Relaxed structures: Fd-3m ZnCr2O4(110) on P4mm BaTiO3(110)

1 cell of ZnCr2O4(110) on 2 of BaTiO3(110), with [1-10] along [1-10]; the film is strained by −2.0% and −4.7% in the plane and +2.7% along its normal. The learned potential PET-MAD placed the film on the substrate, for up to three pairs of terminations. DFT then relaxed up to 6 Å on each side of the interface, with the rest of the substrate held and the rest of the film rigid, and the same atoms of each slab alone.

The interface (14 Ba, 28 Cr, 98 O, 14 Ti and 14 Zn atoms), relaxed in r2SCAN+rVV10:
168
Lattice="0 5.6231 0 -8.0758 0 0 0 0 56" pbc="T T F"
O -6.103 1.396 7.468
O -2.065 1.396 7.468
Ba -4.04 5.618 8.49
Ba -0.002 5.618 8.49
Ti -6.017 2.592 8.732
Ti -1.979 2.592 8.732
O -4.111 2.929 8.651
O -0.073 2.929 8.651
O -6.12 4.353 9.975
O -2.082 4.353 9.975
O -6.091 1.456 10.139
O -2.053 1.456 10.139
Ti -5.972 5.542 11.445
Ti -1.935 5.542 11.445
O -4.129 5.612 11.443
O -0.091 5.612 11.443
Ba -8.06 2.79 11.489
Ba -4.022 2.79 11.489
O -6.101 1.406 12.871
O -2.063 1.406 12.871
O -6.101 4.217 12.871
O -2.063 4.217 12.871
Ba -8.063 0 14.277
Ba -4.025 0 14.277
Ti -5.989 2.812 14.277
O -4.123 2.812 14.277
Ti -1.951 2.812 14.277
O -0.085 2.812 14.277
O -6.101 1.406 15.682
O -2.063 1.406 15.682
O -6.101 4.217 15.682
O -2.063 4.217 15.682
Ti -5.989 0 17.088
O -4.123 0 17.088
Ti -1.951 0 17.088
O -0.085 0 17.088
Ba -8.063 2.812 17.088
Ba -4.025 2.812 17.088
O -6.101 1.406 18.494
O -2.063 1.406 18.494
O -6.101 4.217 18.494
O -2.063 4.217 18.494
Ba -8.063 0 19.9
Ba -4.025 0 19.9
Ti -5.989 2.812 19.9
O -4.123 2.812 19.9
Ti -1.951 2.812 19.9
O -0.085 2.812 19.9
O -6.105 1.399 21.325
O -2.066 1.431 21.272
O -6.108 4.205 21.334
O -2.062 4.235 21.298
Ba -4.004 2.826 22.705
Ba -0.021 2.799 22.697
Ti -6.026 5.605 22.68
O -4.174 5.618 22.724
O -0.048 5.622 22.707
Ti -1.897 5.585 22.752
O -2.059 1.431 24.038
O -2.039 4.273 24.096
O -6.102 1.387 24.157
O -6.12 4.189 24.207
Ba -4.057 0.165 25.391
Ti -6.169 2.75 25.459
O -0.013 2.766 25.487
O -4.076 2.855 25.522
Ti -1.917 2.704 25.551
Ba -0.039 5.6 25.884
O -2.138 1.348 26.735
O -2.119 4.027 26.934
O -6.003 1.251 27.003
O -5.96 3.927 27.091
Cr -3.968 3.681 27.26
Zn -2.806 1.043 28.518
Cr -6.125 2.508 28.531
O -4.058 5.157 28.524
O -7.978 5.414 28.543
Cr -6.06 5.368 28.495
O -7.999 2.402 28.639
Zn -1.036 3.892 28.633
O -4.094 2.545 28.696
O -6.105 1.102 29.869
O -5.994 3.959 29.87
Cr -8.071 1.082 30.01
Cr -4.054 3.911 30.119
O -1.951 1.084 30.216
O -2.107 3.901 30.238
Zn -6.997 3.9 31.55
Zn -5.159 1.096 31.567
O -0.058 2.357 31.578
Cr -2.017 2.493 31.586
O -3.999 2.629 31.592
O -3.996 5.195 31.591
Cr -2.017 5.308 31.587
O -0.06 5.434 31.582
O -1.948 1.08 32.948
O -2.109 3.91 32.948
Cr -0.01 1.09 33.09
Cr -4.048 3.901 33.089
O -6.147 1.099 33.229
O -5.986 3.891 33.229
Zn -2.966 1.103 34.603
O -8.011 2.351 34.603
Cr -6.066 2.495 34.604
O -4.121 2.64 34.603
Zn -1.092 3.888 34.604
O -4.117 5.198 34.602
Cr -6.066 5.307 34.603
O -8.015 5.414 34.603
O -6.147 1.099 35.977
O -5.986 3.891 35.977
Cr -0.01 1.09 36.117
Cr -4.048 3.901 36.119
O -1.948 1.079 36.258
O -2.109 3.91 36.258
Zn -5.13 1.076 37.633
O -0.079 2.387 37.631
Cr -2.028 2.495 37.632
O -3.977 2.603 37.632
Zn -7.003 3.915 37.632
O -3.973 5.162 37.632
Cr -2.028 5.306 37.633
O -0.084 5.451 37.632
O -1.948 1.08 39.006
O -2.109 3.91 39.006
Cr -0.01 1.09 39.147
Cr -4.048 3.901 39.146
O -6.147 1.099 39.287
O -5.986 3.891 39.287
Zn -2.966 1.103 40.661
O -8.011 2.351 40.661
Cr -6.066 2.495 40.661
O -4.121 2.64 40.661
Zn -1.092 3.888 40.661
O -4.117 5.198 40.66
Cr -6.066 5.307 40.661
O -8.015 5.414 40.661
O -6.147 1.099 42.035
O -5.986 3.891 42.035
Cr -0.01 1.09 42.175
Cr -4.048 3.901 42.176
O -1.948 1.079 42.316
O -2.109 3.91 42.316
Zn -7.065 3.902 43.644
Zn -5.174 1.088 43.706
O -0.08 2.35 43.692
Cr -2.003 2.512 43.681
O -3.973 2.596 43.669
O -3.978 5.201 43.672
Cr -2.003 5.29 43.688
O -0.075 5.456 43.697
O -1.945 1.091 45.025
Cr -4.047 3.899 45.131
O -2.138 3.9 45.084
O -5.959 3.898 45.247
Cr -0.05 1.092 45.319
O -6.135 1.092 45.432
Zn -3.104 1.086 46.451
Cr -6.197 2.595 46.646
Cr -6.198 5.207 46.641
O -8.011 2.428 46.68
O -4.215 2.558 46.682
O -4.221 5.241 46.674
O -8.01 5.378 46.679
Zn -1.117 3.903 47.05
Cr -4.004 3.905 48.045
O -5.881 3.901 48.08
O -2.329 3.922 48.512

The strained slab of Fd-3m ZnCr2O4(110) alone (28 Cr, 56 O and 14 Zn atoms), relaxed in r2SCAN+rVV10:
98
Lattice="0 5.6231 0 -8.0758 0 0 0 0 35.84" pbc="T T F"
O -2.311 3.799 7.125
O -6.051 3.793 7.544
Cr -4.007 3.794 7.458
Zn -1.107 3.794 8.581
O -4.179 2.487 8.824
O -4.18 5.095 8.829
O -8.056 2.298 8.914
Cr -6.224 2.456 8.889
Cr -6.224 5.128 8.891
O -8.056 5.291 8.914
Zn -3.101 0.98 9.065
O -6.158 0.981 10.188
O -6.006 3.791 10.235
Cr -0.037 0.982 10.307
Cr -4.05 3.79 10.371
O -1.98 0.982 10.527
O -2.115 3.789 10.481
Zn -5.186 0.979 11.865
O -0.089 2.252 11.882
Cr -2.037 2.397 11.87
O -4.015 2.512 11.856
Zn -7.06 3.792 11.895
O -4.016 5.069 11.851
Cr -2.037 5.185 11.863
O -0.086 5.332 11.876
O -1.97 0.97 13.237
O -2.131 3.801 13.237
Cr -0.032 0.98 13.379
Cr -4.069 3.791 13.377
O -6.169 0.989 13.518
O -6.008 3.781 13.518
Zn -2.987 0.993 14.892
O -8.033 2.241 14.892
Cr -6.088 2.385 14.892
O -4.143 2.53 14.892
Zn -1.114 3.778 14.893
O -4.139 5.088 14.891
Cr -6.088 5.197 14.892
O -8.037 5.305 14.892
O -6.169 0.989 16.266
O -6.008 3.781 16.266
Cr -0.032 0.98 16.406
Cr -4.07 3.791 16.407
O -1.97 0.97 16.547
O -2.131 3.801 16.547
Zn -5.152 0.966 17.921
O -0.101 2.277 17.92
Cr -2.05 2.385 17.921
O -3.999 2.493 17.92
Zn -7.025 3.805 17.921
O -3.995 5.053 17.921
Cr -2.05 5.196 17.921
O -0.105 5.341 17.921
O -1.97 0.97 19.294
O -2.131 3.801 19.295
Cr -0.032 0.98 19.436
Cr -4.069 3.791 19.435
O -6.169 0.989 19.576
O -6.008 3.781 19.576
Zn -2.987 0.993 20.95
O -8.033 2.241 20.949
Cr -6.088 2.385 20.95
O -4.143 2.53 20.95
O -4.139 5.088 20.949
Cr -6.088 5.197 20.95
O -8.037 5.305 20.949
Zn -1.114 3.778 20.95
O -6.169 0.989 22.323
O -6.008 3.781 22.323
Cr -0.032 0.98 22.464
Cr -4.07 3.791 22.465
O -1.97 0.97 22.604
O -2.131 3.801 22.604
Zn -7.087 3.792 23.933
Zn -5.196 0.978 23.995
O -0.102 2.24 23.981
Cr -2.025 2.402 23.969
O -3.995 2.486 23.958
O -3.999 5.091 23.96
Cr -2.025 5.18 23.977
O -0.097 5.346 23.986
O -1.967 0.981 25.313
Cr -4.069 3.789 25.419
O -2.16 3.79 25.373
O -5.981 3.788 25.536
Cr -0.071 0.982 25.607
O -6.157 0.982 25.721
Zn -3.126 0.976 26.74
Cr -6.219 2.485 26.935
Cr -6.22 5.097 26.93
O -8.033 2.318 26.968
O -4.237 2.449 26.971
O -4.243 5.131 26.962
O -8.031 5.268 26.967
Zn -1.139 3.793 27.338
Cr -4.026 3.795 28.333
O -5.903 3.791 28.369
O -2.351 3.812 28.801
